Relaxed structures: Im-3m W(110) on Fm-3m MgSe(100)

10 cells of W(110) on 5 of MgSe(100), with [1-13] along [001]; the film is strained by +4.3% and +0.9% in the plane and −1.8% along its normal. The learned potential PET-MAD placed the film on the substrate, for up to three pairs of terminations. DFT then relaxed up to 6 Å on each side of the interface, with the rest of the substrate held and the rest of the film rigid, and the same atoms of each slab alone.

The interface (Mg35Se35W60), relaxed in r2SCAN+rVV10:
130
Lattice="3.8544 3.8544 0 -11.5633 7.7089 0 0 0 43.2" pbc="T T F"
Se -1.921 1.92 6.702
Se -5.775 5.774 6.702
Se -1.921 5.774 6.702
Se -9.63 9.629 6.702
Se -5.775 9.629 6.702
Mg -3.849 3.851 6.915
Mg 0.005 3.851 6.915
Mg -11.558 7.705 6.915
Mg -7.704 7.705 6.915
Mg -3.849 7.705 6.915
Mg -1.926 1.928 9.439
Mg 1.928 1.928 9.439
Mg -5.781 5.783 9.439
Mg -1.926 5.783 9.439
Mg -5.781 9.637 9.439
Se -3.856 3.852 9.545
Se -0.002 3.852 9.545
Se 3.853 3.852 9.545
Se -7.71 7.706 9.545
Se -3.856 7.706 9.545
Mg 0 0 12.233
Se -1.927 1.927 12.233
Se 1.927 1.927 12.233
Mg -3.854 3.854 12.233
Mg 0 3.854 12.233
Se -5.782 5.782 12.233
Se -1.927 5.782 12.233
Mg -7.709 7.709 12.233
Mg -3.854 7.709 12.233
Se -5.782 9.636 12.233
Se 0 0 14.959
Mg -1.927 1.927 14.959
Mg 1.927 1.927 14.959
Se -3.854 3.854 14.959
Se 0 3.854 14.959
Mg -5.782 5.782 14.959
Mg -1.927 5.782 14.959
Se -7.709 7.709 14.959
Se -3.854 7.709 14.959
Mg -5.782 9.636 14.959
Mg 0 0 17.684
Se -1.927 1.927 17.684
Se 1.927 1.927 17.684
Mg -3.854 3.854 17.684
Mg 0 3.854 17.684
Se -5.782 5.782 17.684
Se -1.927 5.782 17.684
Mg -7.709 7.709 17.684
Mg -3.854 7.709 17.684
Se -5.782 9.636 17.684
Mg -5.782 5.779 20.332
Mg -1.911 1.901 20.431
Mg 1.914 1.954 20.425
Se -3.782 3.863 20.447
Se -0.031 3.885 20.439
Mg -1.89 5.842 20.393
Se -7.78 7.699 20.441
Se -3.855 7.706 20.38
Mg -5.817 9.573 20.39
Se -7.674 11.532 20.438
Se -5.79 5.783 22.896
Mg -3.851 7.705 23.128
Se -1.854 1.935 23.181
Se 1.859 1.912 23.171
Mg 3.762 3.832 23.166
Mg 0.096 3.866 23.165
Mg -3.648 4.234 23.174
Mg -7.935 7.339 23.167
Se -1.661 6.027 23.502
Se -6.046 9.374 23.508
W 0.001 1.913 25.533
W -5.78 5.768 25.621
W -1.513 4.286 25.687
W 1.18 5.044 25.68
W -3.12 6.555 25.695
W -10.047 7.251 25.686
W -4.587 8.834 25.697
W -8.887 10.346 25.678
W -4.273 3.417 25.755
W -7.288 8.119 25.756
W -0.577 0.393 27.796
W -2.103 2.675 27.813
W 0.58 3.433 27.797
W -3.67 4.99 27.837
W -0.966 5.735 27.835
W -7.891 6.544 27.837
W -5.194 7.307 27.829
W -2.512 8.081 27.829
W -9.458 8.86 27.813
W -6.74 9.655 27.835
W 0.001 1.912 30.004
W -4.235 3.452 30.017
W -1.536 4.221 30.015
W 1.159 4.994 30.004
W -5.781 5.767 30.019
W -3.078 6.541 30.016
W -10.025 7.313 30.015
W -7.326 8.082 30.016
W -4.628 8.847 30.016
W -8.865 10.394 30.004
W -2.119 2.683 32.205
W 0.579 3.454 32.205
W 3.278 4.225 32.205
W -3.66 4.996 32.205
W -0.962 5.767 32.205
W -7.9 6.538 32.205
W -5.202 7.309 32.205
W -2.504 8.08 32.205
W -9.442 8.851 32.205
W -6.744 9.621 32.205
W 0.001 1.912 34.397
W -4.239 3.454 34.397
W -1.541 4.225 34.397
W 1.157 4.996 34.397
W -5.781 5.767 34.397
W -3.083 6.537 34.397
W -10.021 7.308 34.397
W -7.323 8.079 34.397
W -4.625 8.85 34.397
W -8.864 10.392 34.397
W -2.121 2.685 36.497
W 0.577 3.456 36.497
W 3.275 4.227 36.497
W -3.663 4.998 36.497
W -0.964 5.769 36.497
W -7.902 6.54 36.497
W -5.204 7.31 36.497
W -2.506 8.081 36.497
W -9.444 8.852 36.497
W -6.746 9.623 36.497

The strained slab of Im-3m W(110) alone (W60), relaxed in r2SCAN+rVV10:
60
Lattice="3.8544 3.8544 0 -11.5633 7.7089 0 0 0 24" pbc="T T F"
W -0.006 1.903 6.612
W -4.242 3.447 6.612
W -1.545 4.218 6.612
W 1.156 4.988 6.612
W -5.785 5.759 6.611
W -3.087 6.528 6.611
W -10.025 7.3 6.611
W -7.327 8.07 6.611
W -4.629 8.842 6.611
W -8.871 10.382 6.611
W -2.12 2.676 8.714
W 0.577 3.446 8.714
W 3.275 4.216 8.714
W -3.662 4.989 8.714
W -0.964 5.76 8.714
W -7.902 6.531 8.713
W -5.204 7.301 8.714
W -2.506 8.072 8.714
W -9.445 8.842 8.714
W -6.746 9.614 8.714
W -0.001 1.904 10.907
W -4.241 3.446 10.907
W -1.542 4.217 10.907
W 1.156 4.987 10.906
W -5.783 5.758 10.906
W -3.084 6.53 10.907
W -10.023 7.299 10.907
W -7.324 8.071 10.907
W -4.626 8.841 10.907
W -8.866 10.383 10.907
W -2.12 2.676 13.097
W 0.578 3.447 13.097
W 3.276 4.218 13.097
W -3.662 4.989 13.097
W -0.964 5.76 13.097
W -7.902 6.53 13.097
W -5.204 7.301 13.097
W -2.506 8.072 13.097
W -9.444 8.843 13.097
W -6.746 9.614 13.097
W -0.001 1.905 15.289
W -4.241 3.447 15.289
W -1.543 4.218 15.289
W 1.155 4.988 15.289
W -5.783 5.759 15.289
W -3.084 6.53 15.289
W -10.022 7.301 15.289
W -7.324 8.072 15.289
W -4.626 8.843 15.289
W -8.866 10.385 15.289
W -2.123 2.678 17.389
W 0.575 3.449 17.389
W 3.274 4.22 17.389
W -3.664 4.99 17.389
W -0.966 5.761 17.389
W -7.904 6.532 17.389
W -5.206 7.303 17.389
W -2.508 8.074 17.389
W -9.446 8.845 17.389
W -6.748 9.616 17.389
